Relaxed structures from a DFT study of interstitial O near the interface of amorphous HfO2 on amorphous In3GaZn2O8

They can include metastable forms and reference structures, such as a clean host or a free molecule. Learned potentials proposed many of the starting structures, and made any amorphous part.

A periodic cell (Ga10Hf40In30O161Zn20, net moment 2 μB), relaxed in r2SCAN:
261
Lattice="11 0 0 0 11 0 0 0 26.6804" pbc="T T T"
O 4.338 5.739 0.327
In 1.716 9.247 0.261
O 5.063 0.004 0.498
Ga 0.837 4.081 0.735
O 3.468 8.259 0.721
In 9.625 1.832 0.947
O 10.506 5.393 0.911
Zn 5.077 1.87 1.069
O 0.388 7.791 1.126
O 7.004 5.29 1.424
Zn 6.898 7.379 1.414
O 7.408 9.662 1.476
O 8.843 7.339 1.582
In 9.608 9.384 1.793
O 0.583 2.607 1.903
In 4.868 9.504 1.949
O 0.697 10.219 1.897
In 1.887 0.955 1.965
O 1.938 5.05 1.976
In 3.657 6.504 2.113
Zn 7.222 0.417 2.292
In 8.881 5.264 2.344
O 3.574 2.162 2.406
Ga 0.727 6.454 2.4
O 9.234 0.403 2.474
O 6.43 2.272 2.501
Zn 5.92 4.114 2.453
O 9.148 3.199 2.762
O 5.386 7.606 2.757
O 3.129 10.411 2.918
Zn 3.026 3.797 3.291
O 2.109 7.343 3.285
O 4.601 5.018 3.468
O 5.78 10.709 3.537
O 10.506 5.921 3.666
In 1.535 9.254 3.696
Zn 4.237 0.858 3.822
O 10.261 9.085 3.888
Zn 7.751 2.446 3.965
In 10.996 3.384 3.986
O 7.889 5.62 4.242
O 0.684 1.279 4.265
In 9.947 0.122 4.516
In 5.776 6.578 4.668
In 9.247 7.373 4.687
O 1.859 3.951 4.787
O 8.006 0.694 4.932
O 7.29 8.098 4.87
In 6.64 9.945 5.314
O 3.488 1.349 5.475
O 9.792 3.65 5.646
O 7.056 3.103 5.678
O 3.838 6.915 5.66
O 1.854 9.315 5.75
Ga 8.092 4.657 5.864
In 1.532 1.153 6.231
In 2.616 5.265 6.221
O 4.748 9.717 6.319
O 6.329 5.526 6.382
O 10.656 0.033 6.526
Ga 3.36 8.474 6.509
O 9.923 7.927 6.568
Ga 4.257 0.421 6.885
In 7.644 1.428 6.948
Zn 5.507 3.599 6.867
Zn 0.337 9.172 6.988
O 7.474 10.352 7.193
O 5.578 1.57 7.393
O 3.838 4.243 7.503
O 8.832 5.317 7.452
O 1.015 5.535 7.471
In 10.582 3.974 7.671
O 2.738 0.309 7.894
O 0.85 2.249 7.927
Ga 9.176 7.048 7.963
O 9.088 2.302 8.098
Zn 6.411 6.068 8.2
O 2.852 8.104 8.244
In 10.321 0.556 8.584
O 6.361 4.068 8.793
O 7.575 7.563 8.774
O 0.516 9.749 8.875
Zn 1.486 6.738 8.961
In 7.038 9.675 9.081
Zn 2.156 1.94 9.338
O 10.421 6.999 9.326
Zn 5.432 1.302 9.392
In 2.66 9.796 9.521
In 4.36 4.477 9.558
O 4.974 10.378 9.587
O 7.296 1.149 9.706
O 9.075 9.998 9.733
In 8.022 3.324 9.762
O 10.04 4.224 9.796
O 4.016 2.45 9.857
O 5.337 6.44 9.853
O 2.699 5.676 10.187
Ga 10.53 8.776 10.288
O 10.433 1.146 10.564
O 2.343 0.462 10.739
O 1.38 7.989 10.697
Ga 9.804 5.881 10.829
In 7.081 7.108 11.063
In 3.821 7.212 11.115
O 1.67 2.957 11.156
O 8.005 5.247 11.181
O 6.691 9.15 11.168
In 8.509 0.483 11.271
O 9.224 7.648 11.423
In 10.608 2.996 11.557
O 3.579 9.174 11.605
Ga 5.175 10.151 11.564
O 8.489 2.643 11.771
Zn 0.794 0.367 11.852
In 3.602 1.953 11.891
O 4.093 4.112 12.042
In 2.046 4.833 12.014
O 10.88 9.662 12.079
O 5.484 0.924 12.234
O 10.858 5.109 12.2
O 5.465 6.785 12.559
In 1.371 8.269 12.784
Zn 7.975 4.161 12.885
O 2.728 6.618 13.139
O 8.183 10.688 13.134
O 10.856 1.533 13.233
Ga 4.965 5.141 13.27
In 9.325 8.742 13.296
O 2.686 1.001 13.548
O 5.265 9.89 13.671
O 6.336 4.067 13.825
O 10.824 7.242 13.828
O 1.472 3.978 13.864
Zn 5.905 8.079 14
O 7.752 7.702 14.069
Hf 6.401 0.497 14.205
Zn 3.444 10.329 14.333
O 9.072 4.561 14.416
Hf 10.981 5.348 14.447
Zn 9.802 0.432 14.537
Hf 1.339 2.102 14.596
O 2.2 8.798 14.679
O 4.32 5.346 15.026
O 10.516 9.615 15.041
O 5.178 1.938 15.136
O 8.118 0.815 15.345
Hf 3.107 7.009 15.365
O 10.695 3.24 15.541
Zn 8.307 6.765 15.579
O 0.492 0.527 15.713
O 4.867 8.018 15.659
Hf 5.735 3.909 15.8
O 1.497 5.86 15.871
O 2.505 2.406 16.212
O 3.056 10.705 16.241
O 5.956 10.774 16.158
O 9.961 5.965 16.288
O 7.03 5.406 16.4
Hf 9.053 3.999 16.55
Hf 1.139 9.762 16.513
O 7.34 2.875 16.551
Hf 4.283 1.153 16.853
O 7.596 7.945 17.062
Hf 5.783 8.964 17.2
Hf 7.751 0.953 17.298
O 2.467 7.817 17.289
O 4.554 3.485 17.388
O 10.768 8.28 17.445
O 0.139 4.127 17.638
O 9.417 10.692 17.648
Hf 0.648 6.44 17.674
Hf 2.059 3.341 17.903
O 9.301 2.146 18.101
O 5.903 1.278 18.308
O 8.602 4.723 18.337
Hf 7.011 6.077 18.368
O 5.263 7.402 18.413
Hf 9.001 8.815 18.355
O 1.231 10.637 18.415
O 4.449 9.939 18.488
O 7.186 10.026 18.54
O 3.349 1.856 18.65
O 2.181 5.193 18.743
O 0.921 2.133 19.104
Hf 10.498 0.566 19.159
Hf 3.528 8.17 19.32
Hf 5.214 3.007 19.431
O 5.958 4.836 19.37
Hf 10.07 3.678 19.456
O 10.67 5.865 19.524
O 8.301 7.203 19.513
O 1.443 7.715 19.735
O 9.971 9.5 20.001
Hf 5.889 10.721 20.042
Hf 2.477 0.664 20.062
O 6.822 2.445 20.474
O 9.818 1.927 20.644
O 4.493 1.06 20.715
Hf 1.511 5.782 20.653
O 3.596 6.622 20.653
O 2.691 9.7 20.702
O 8.757 4.475 20.799
O 5.067 9.065 20.888
O 0.616 0.18 20.971
O 0.5 3.969 21.039
O 4.252 3.696 21.121
Hf 9.273 6.349 21.154
Hf 0.671 9.078 21.181
O 7.306 10.69 21.406
O 2.275 1.902 21.705
O 0.078 6.978 21.892
Hf 7.454 3.479 21.984
Hf 0.292 2.118 22.063
O 8.008 7.626 22.095
Hf 4.385 5.505 22.193
O 6.398 5.21 22.372
O 2.252 5.645 22.542
Hf 4.124 2.149 22.634
Hf 3.895 9.125 22.566
Hf 8.191 9.539 22.663
O 1.946 8.567 22.805
O 10.208 9.405 22.793
O 4.179 0.024 23.097
O 8.844 5.4 23.11
O 6.168 2.352 23.24
O 8.886 2.609 23.246
O 4.799 7.369 23.262
O 4.028 4.06 23.608
O 0.593 0.665 23.713
O 0.426 3.237 23.794
Hf 7.241 6.602 23.807
Hf 1.338 6.877 23.83
O 8.609 10.928 24.25
O 7.259 8.664 24.266
O 3.202 1.833 24.541
Hf 9.727 4.195 24.518
Hf 7.513 1.706 24.667
Hf 10.497 10.247 24.69
O 3.733 9.194 24.848
O 6.124 0.192 24.911
O 10.916 5.906 24.902
O 5.74 5.788 24.995
O 2.792 6.31 25.053
Hf 4.117 0.114 25.243
O 0.576 8.502 25.236
Hf 1.169 1.894 25.255
O 8.041 3.516 25.464
O 8.37 6.298 25.514
Hf 3.867 4.315 25.583
Hf 4.475 7.383 25.593
Hf 7.271 9.901 26.08
O 10.84 0.57 26.193
O 10.597 3.128 26.188
O 9.28 9.156 26.218
O 5.298 3.14 26.334
O 2.169 3.51 26.267
Zn 6.767 4.692 26.296
Hf 10.014 7.109 26.354
O 2.381 0.308 26.496
O 7.924 0.972 26.63
O 6.033 8.292 26.56

A periodic cell (Ga10Hf40In30O161Zn20), relaxed in r2SCAN:
261
Lattice="11 0 0 0 11 0 0 0 26.6804" pbc="T T T"
O 4.345 5.734 0.331
In 1.721 9.246 0.266
O 5.056 0.011 0.512
Ga 0.84 4.082 0.739
O 3.473 8.256 0.724
In 9.624 1.836 0.949
O 10.508 5.392 0.913
Zn 5.061 1.877 1.079
O 0.395 7.787 1.13
O 7.002 5.296 1.424
Zn 6.9 7.383 1.417
O 7.409 9.654 1.473
O 8.847 7.339 1.58
In 9.607 9.386 1.792
O 0.578 2.613 1.908
O 0.695 10.216 1.9
In 1.877 0.957 1.982
O 1.939 5.05 1.982
In 4.864 9.506 1.955
In 3.656 6.503 2.113
Zn 7.216 0.425 2.259
In 8.879 5.266 2.342
O 3.564 2.166 2.411
Ga 0.728 6.454 2.405
O 9.227 0.406 2.473
O 6.422 2.279 2.502
Zn 5.919 4.122 2.458
O 9.139 3.201 2.76
O 5.385 7.609 2.756
O 3.127 10.412 2.925
Zn 3.024 3.799 3.303
O 2.11 7.34 3.292
O 4.597 5.022 3.473
O 5.786 10.717 3.529
O 10.503 5.923 3.667
In 1.531 9.252 3.697
Zn 4.244 0.862 3.818
O 10.257 9.092 3.885
Zn 7.741 2.445 3.965
In 10.989 3.397 3.98
O 0.684 1.288 4.248
O 7.883 5.635 4.236
In 9.942 0.133 4.508
In 5.771 6.594 4.664
In 9.239 7.382 4.678
O 1.851 3.952 4.797
O 8.006 0.71 4.942
O 7.285 8.112 4.872
In 6.642 9.964 5.312
O 3.492 1.365 5.465
O 9.787 3.675 5.636
O 7.045 3.119 5.672
O 3.836 6.93 5.658
O 1.849 9.318 5.747
Ga 8.082 4.671 5.857
In 1.535 1.188 6.211
In 2.605 5.288 6.215
O 4.744 9.732 6.313
O 6.317 5.54 6.375
O 10.663 0.055 6.507
Ga 3.358 8.489 6.506
O 9.907 7.955 6.555
Ga 4.252 0.435 6.879
Zn 5.492 3.619 6.859
In 7.626 1.454 6.959
Zn 0.33 9.188 6.978
O 7.46 10.377 7.197
O 5.559 1.595 7.393
O 8.822 5.343 7.442
O 3.821 4.259 7.497
O 1.008 5.57 7.467
In 10.58 4.006 7.655
O 2.727 0.325 7.879
O 0.855 2.284 7.906
Ga 9.155 7.077 7.946
O 9.084 2.347 8.078
Zn 6.384 6.092 8.189
O 2.848 8.116 8.241
In 10.318 0.591 8.547
O 6.341 4.103 8.786
O 7.553 7.586 8.761
O 0.499 9.776 8.859
Zn 1.477 6.759 8.97
In 7.02 9.695 9.08
Zn 2.159 1.952 9.314
O 10.404 7.05 9.307
Zn 5.411 1.327 9.397
In 4.334 4.491 9.55
In 2.639 9.807 9.505
O 4.965 10.398 9.578
O 7.279 1.229 9.683
In 8.02 3.387 9.741
O 9.053 10.046 9.716
O 10.044 4.282 9.778
O 3.996 2.47 9.866
O 5.32 6.455 9.854
O 2.681 5.686 10.204
Ga 10.511 8.82 10.276
O 10.435 1.21 10.502
O 2.338 0.479 10.715
O 1.357 8.027 10.691
Ga 9.806 5.95 10.806
In 7.068 7.133 11.042
In 3.811 7.21 11.124
In 8.517 0.568 11.219
O 1.669 2.986 11.171
O 8.017 5.293 11.165
O 6.662 9.16 11.166
O 9.198 7.71 11.414
In 10.613 3.059 11.516
O 3.553 9.175 11.591
Ga 5.146 10.161 11.553
Zn 0.787 0.411 11.818
O 8.506 2.71 11.752
In 3.566 1.95 11.909
O 10.861 9.718 12.048
O 4.077 4.106 12.057
In 2.045 4.836 12.054
O 5.428 0.917 12.232
O 10.878 5.221 12.172
O 5.467 6.781 12.567
In 1.409 8.377 12.771
Zn 8.041 4.229 12.886
O 10.846 1.557 13.123
O 2.673 6.609 13.142
O 8.136 10.801 13.072
Ga 5.011 5.11 13.249
In 9.281 8.901 13.248
O 2.588 1.015 13.554
O 5.221 9.87 13.665
O 6.391 4.053 13.794
O 10.801 7.454 13.83
O 1.315 4.001 13.927
Zn 5.918 8.081 14.001
O 7.787 7.827 14.12
Hf 6.349 0.443 14.22
Zn 3.402 10.4 14.337
O 9.138 4.69 14.406
Hf 10.974 5.581 14.381
Zn 9.61 0.994 14.509
Hf 1.208 2.15 14.624
O 2.346 8.761 14.641
O 4.327 5.283 14.985
O 5.171 1.921 15.101
O 10.929 9.801 15.051
Hf 3.163 6.979 15.32
O 8.054 0.504 15.415
O 0.336 0.164 15.539
O 10.434 2.583 15.557
Zn 8.282 6.719 15.551
O 4.924 7.948 15.676
Hf 5.796 3.883 15.772
O 1.499 5.926 15.832
O 2.424 2.373 16.22
O 5.829 10.744 16.169
O 10.003 5.963 16.268
O 3.039 10.726 16.271
O 7.462 2.818 16.401
Hf 9.208 3.918 16.44
O 6.969 5.43 16.373
Hf 1.318 9.62 16.658
Hf 4.305 1.168 16.85
O 7.626 7.918 17.076
Hf 5.805 8.931 17.211
Hf 7.782 0.925 17.342
O 4.614 3.401 17.341
O 2.485 7.861 17.277
O 10.786 8.235 17.477
O 0.135 4.113 17.6
Hf 0.638 6.38 17.671
O 9.444 10.662 17.69
Hf 2.022 3.307 17.915
O 9.26 2.082 18.215
O 8.622 4.659 18.243
O 5.928 1.269 18.311
Hf 7.06 6.023 18.346
O 5.284 7.384 18.432
Hf 9.022 8.787 18.366
O 4.466 9.912 18.517
O 7.197 10.016 18.535
O 1.254 10.618 18.462
O 3.349 1.855 18.665
O 2.188 5.176 18.724
O 0.895 2.114 19.114
Hf 10.484 0.541 19.218
O 5.964 4.803 19.328
Hf 5.221 2.988 19.434
Hf 10.054 3.665 19.437
Hf 3.59 8.151 19.375
O 10.676 5.856 19.525
O 8.32 7.168 19.514
O 1.489 7.705 19.759
O 9.982 9.469 20.033
Hf 5.893 10.7 20.043
Hf 2.488 0.65 20.079
O 6.818 2.426 20.491
O 4.504 1.036 20.722
O 9.821 1.925 20.695
Hf 1.527 5.767 20.651
O 3.624 6.574 20.662
O 2.712 9.697 20.741
O 8.728 4.478 20.754
O 5.076 9.033 20.905
O 0.629 0.168 21.002
O 0.498 3.968 21.035
O 4.274 3.684 21.133
Hf 9.29 6.332 21.153
Hf 0.694 9.06 21.198
O 7.317 10.661 21.4
O 2.29 1.904 21.708
O 0.097 6.966 21.896
Hf 7.475 3.465 21.987
Hf 0.308 2.124 22.077
O 8.028 7.61 22.098
Hf 4.397 5.486 22.215
O 6.411 5.194 22.377
O 2.259 5.628 22.545
Hf 4.138 2.139 22.643
Hf 3.903 9.124 22.592
Hf 8.21 9.523 22.664
O 1.96 8.554 22.828
O 10.225 9.389 22.81
O 4.193 0.022 23.111
O 8.855 5.371 23.095
O 6.18 2.346 23.249
O 8.891 2.602 23.269
O 4.806 7.36 23.276
O 4.033 4.043 23.621
O 0.603 0.662 23.726
O 0.432 3.238 23.807
Hf 7.254 6.586 23.805
Hf 1.345 6.859 23.831
O 7.273 8.649 24.264
O 8.614 10.917 24.255
Hf 9.727 4.192 24.534
O 3.207 1.826 24.551
Hf 7.519 1.699 24.677
Hf 10.506 10.242 24.697
O 6.13 0.182 24.922
O 10.926 5.898 24.909
O 3.742 9.191 24.858
O 5.751 5.779 24.997
O 2.801 6.296 25.056
O 0.582 8.494 25.245
Hf 4.122 0.113 25.258
Hf 1.173 1.888 25.267
O 8.048 3.504 25.487
O 8.391 6.276 25.502
Hf 3.867 4.308 25.592
Hf 4.483 7.374 25.594
Hf 7.281 9.887 26.075
O 10.839 0.568 26.203
O 10.603 3.125 26.195
O 9.287 9.148 26.22
O 5.3 3.135 26.338
O 2.174 3.503 26.28
Zn 6.766 4.681 26.302
Hf 10.025 7.106 26.356
O 2.38 0.305 26.505
O 7.925 0.961 26.642
O 6.04 8.285 26.554

A periodic cell (Ga10Hf40In30O161Zn20, charge -1, net moment 1 μB), relaxed in r2SCAN:
261
Lattice="11 0 0 0 11 0 0 0 26.6804" pbc="T T T"
O 4.351 5.75 0.316
In 1.724 9.255 0.253
O 5.067 0.018 0.508
Ga 0.839 4.085 0.739
O 3.474 8.267 0.716
In 9.626 1.837 0.947
O 10.509 5.398 0.908
Zn 5.075 1.882 1.083
O 0.403 7.79 1.118
O 7.008 5.3 1.419
Zn 6.902 7.388 1.414
O 7.416 9.667 1.472
O 8.849 7.344 1.573
In 9.609 9.392 1.787
O 0.587 2.613 1.91
In 4.864 9.509 1.946
O 0.695 10.218 1.89
In 1.884 0.955 1.975
O 1.944 5.058 1.97
In 3.658 6.511 2.099
Zn 7.219 0.42 2.291
In 8.885 5.265 2.338
O 3.573 2.159 2.415
Ga 0.73 6.457 2.398
O 9.232 0.41 2.479
O 6.434 2.277 2.508
Zn 5.935 4.12 2.457
O 9.143 3.198 2.754
O 5.385 7.61 2.751
O 3.123 10.409 2.921
Zn 3.028 3.803 3.284
O 2.113 7.347 3.279
O 4.601 5.022 3.454
O 5.776 10.709 3.535
O 10.502 5.929 3.659
In 1.525 9.254 3.695
Zn 4.232 0.852 3.836
O 10.253 9.085 3.879
Zn 7.756 2.439 3.979
In 10.993 3.37 3.986
O 7.88 5.613 4.233
O 0.681 1.263 4.261
In 9.932 0.118 4.522
In 5.762 6.578 4.665
In 9.232 7.37 4.673
O 1.853 3.955 4.77
O 7.993 0.687 4.947
O 7.276 8.098 4.852
In 6.625 9.941 5.321
O 3.478 1.334 5.485
O 9.775 3.639 5.628
O 7.035 3.091 5.682
O 3.823 6.909 5.656
O 1.83 9.294 5.748
Ga 8.071 4.646 5.858
In 1.521 1.134 6.235
In 2.6 5.259 6.219
O 4.725 9.705 6.31
O 6.311 5.517 6.37
O 10.641 0.023 6.52
Ga 3.339 8.463 6.513
O 9.893 7.926 6.551
Ga 4.24 0.403 6.906
Zn 5.488 3.588 6.88
In 7.602 1.419 6.979
Zn 0.311 9.159 6.985
O 7.432 10.343 7.209
O 5.542 1.567 7.413
O 8.82 5.305 7.436
O 3.816 4.238 7.5
O 0.992 5.522 7.453
In 10.56 3.963 7.672
O 2.705 0.271 7.882
O 0.839 2.246 7.912
Ga 9.136 7.043 7.942
O 9.07 2.308 8.075
Zn 6.362 6.05 8.198
O 2.825 8.083 8.244
In 10.285 0.557 8.575
O 7.532 7.54 8.736
O 6.331 4.062 8.793
O 0.468 9.742 8.862
Zn 1.449 6.708 8.962
In 6.998 9.627 9.094
O 10.406 7.001 9.283
Zn 5.399 1.296 9.438
Zn 2.094 1.94 9.363
In 2.612 9.782 9.519
In 4.311 4.447 9.566
O 4.949 10.37 9.579
O 7.272 1.212 9.703
O 9.021 10.017 9.724
In 8.008 3.338 9.769
O 10.028 4.214 9.795
O 5.274 6.406 9.835
O 3.958 2.429 9.869
O 2.631 5.624 10.209
Ga 10.481 8.78 10.271
O 10.406 1.187 10.53
O 2.279 0.445 10.722
O 1.355 7.994 10.681
Ga 9.784 5.882 10.779
In 6.995 7.032 11.111
In 3.729 7.196 11.068
O 6.587 9.047 11.136
O 1.624 2.947 11.182
O 7.989 5.227 11.163
In 8.505 0.542 11.262
O 9.162 7.643 11.329
In 10.585 2.997 11.641
O 3.52 9.156 11.593
Ga 5.131 10.115 11.574
O 8.477 2.672 11.792
Zn 0.745 0.353 11.854
In 3.523 1.911 11.922
O 10.794 9.658 12.05
O 4.041 4.059 12.07
In 2.012 4.785 12.088
O 5.395 0.893 12.205
O 10.845 5.186 12.167
O 5.3 6.755 12.524
In 1.345 8.334 12.771
Zn 8.039 4.21 12.921
O 7.924 10.648 12.986
O 10.803 1.429 13.196
O 2.571 6.578 13.187
In 9.101 8.744 13.158
Ga 4.953 5.091 13.253
O 2.614 0.985 13.566
O 5.205 9.845 13.67
O 6.375 4.101 13.8
O 7.641 7.407 13.829
O 10.756 7.412 13.807
O 1.243 3.918 13.935
Zn 5.867 8.034 13.974
Hf 6.364 0.452 14.169
Zn 3.38 10.367 14.329
O 9.198 4.572 14.419
Hf 10.99 5.551 14.381
Zn 9.86 0.437 14.746
Hf 1.163 2.015 14.708
O 2.231 8.772 14.677
O 4.298 5.301 14.994
O 5.205 1.96 15.108
O 9.409 9.496 15.104
O 8.062 0.736 15.305
Hf 3.141 6.993 15.332
O 0.68 0.056 15.491
Zn 8.274 6.743 15.497
O 10.465 2.458 15.7
O 4.904 7.981 15.667
Hf 5.805 3.935 15.781
O 1.51 5.904 15.847
O 2.494 2.364 16.225
O 10.001 5.976 16.245
O 5.946 10.785 16.172
O 3.23 10.665 16.31
Hf 9.266 3.873 16.429
O 6.927 5.502 16.373
O 7.449 2.897 16.475
Hf 1.444 9.735 16.703
Hf 4.355 1.226 16.835
O 7.634 7.955 17.012
Hf 5.817 8.964 17.186
Hf 7.783 0.966 17.272
O 2.559 7.828 17.304
O 4.622 3.462 17.357
O 10.868 8.308 17.383
O 0.164 4.151 17.604
Hf 0.656 6.418 17.647
O 9.486 10.75 17.634
Hf 2.056 3.333 17.893
O 9.249 2.123 18.246
O 8.654 4.701 18.218
Hf 9.07 8.85 18.241
O 5.949 1.306 18.306
Hf 7.1 6.058 18.325
O 5.329 7.416 18.435
O 4.513 9.92 18.545
O 7.241 10.046 18.508
O 1.335 10.677 18.497
O 3.38 1.898 18.68
O 2.208 5.199 18.727
O 0.913 2.155 19.107
Hf 10.496 0.598 19.211
O 6.008 4.845 19.338
Hf 5.253 3.034 19.426
Hf 10.065 3.706 19.42
Hf 3.622 8.158 19.35
O 10.7 5.895 19.509
O 8.385 7.244 19.451
O 1.505 7.737 19.747
O 10.036 9.513 19.941
Hf 5.931 10.726 20.023
Hf 2.522 0.684 20.082
O 6.841 2.463 20.496
Hf 1.541 5.796 20.632
O 4.539 1.056 20.73
O 9.838 1.961 20.699
O 8.737 4.531 20.737
O 3.643 6.604 20.66
O 2.741 9.72 20.738
O 5.124 9.072 20.931
O 0.65 0.206 21.001
O 0.507 4.004 21.035
O 4.296 3.711 21.129
Hf 9.304 6.386 21.105
Hf 0.71 9.097 21.164
O 7.362 10.702 21.383
O 2.314 1.941 21.712
O 0.102 7.001 21.881
Hf 7.504 3.501 21.981
Hf 0.33 2.162 22.065
O 8.027 7.632 22.078
Hf 4.407 5.509 22.207
O 6.42 5.218 22.377
O 2.269 5.651 22.532
Hf 4.162 2.162 22.636
Hf 3.916 9.151 22.574
Hf 8.208 9.544 22.653
O 1.966 8.58 22.814
O 10.222 9.422 22.777
O 4.198 0.048 23.114
O 8.867 5.389 23.086
O 6.2 2.376 23.248
O 8.908 2.624 23.269
O 4.805 7.38 23.277
O 4.043 4.066 23.617
O 0.616 0.68 23.72
O 0.444 3.26 23.81
Hf 7.27 6.6 23.791
Hf 1.353 6.884 23.809
O 8.62 10.932 24.248
O 7.278 8.662 24.262
Hf 9.734 4.217 24.529
O 3.221 1.852 24.555
Hf 7.534 1.718 24.668
Hf 10.514 10.26 24.676
O 6.138 0.202 24.917
O 10.938 5.92 24.901
O 3.747 9.213 24.857
O 5.767 5.801 24.99
O 2.804 6.316 25.047
O 0.584 8.514 25.231
Hf 4.13 0.133 25.253
Hf 1.179 1.903 25.261
O 8.056 3.52 25.486
O 8.403 6.281 25.494
Hf 3.867 4.32 25.587
Hf 4.491 7.39 25.575
Hf 7.285 9.903 26.072
O 10.845 0.576 26.192
O 10.607 3.132 26.196
O 9.291 9.16 26.213
O 2.177 3.517 26.28
Zn 6.768 4.695 26.294
Hf 10.032 7.12 26.347
O 5.3 3.154 26.35
O 2.386 0.319 26.503
O 7.935 0.972 26.633
O 6.042 8.302 26.556
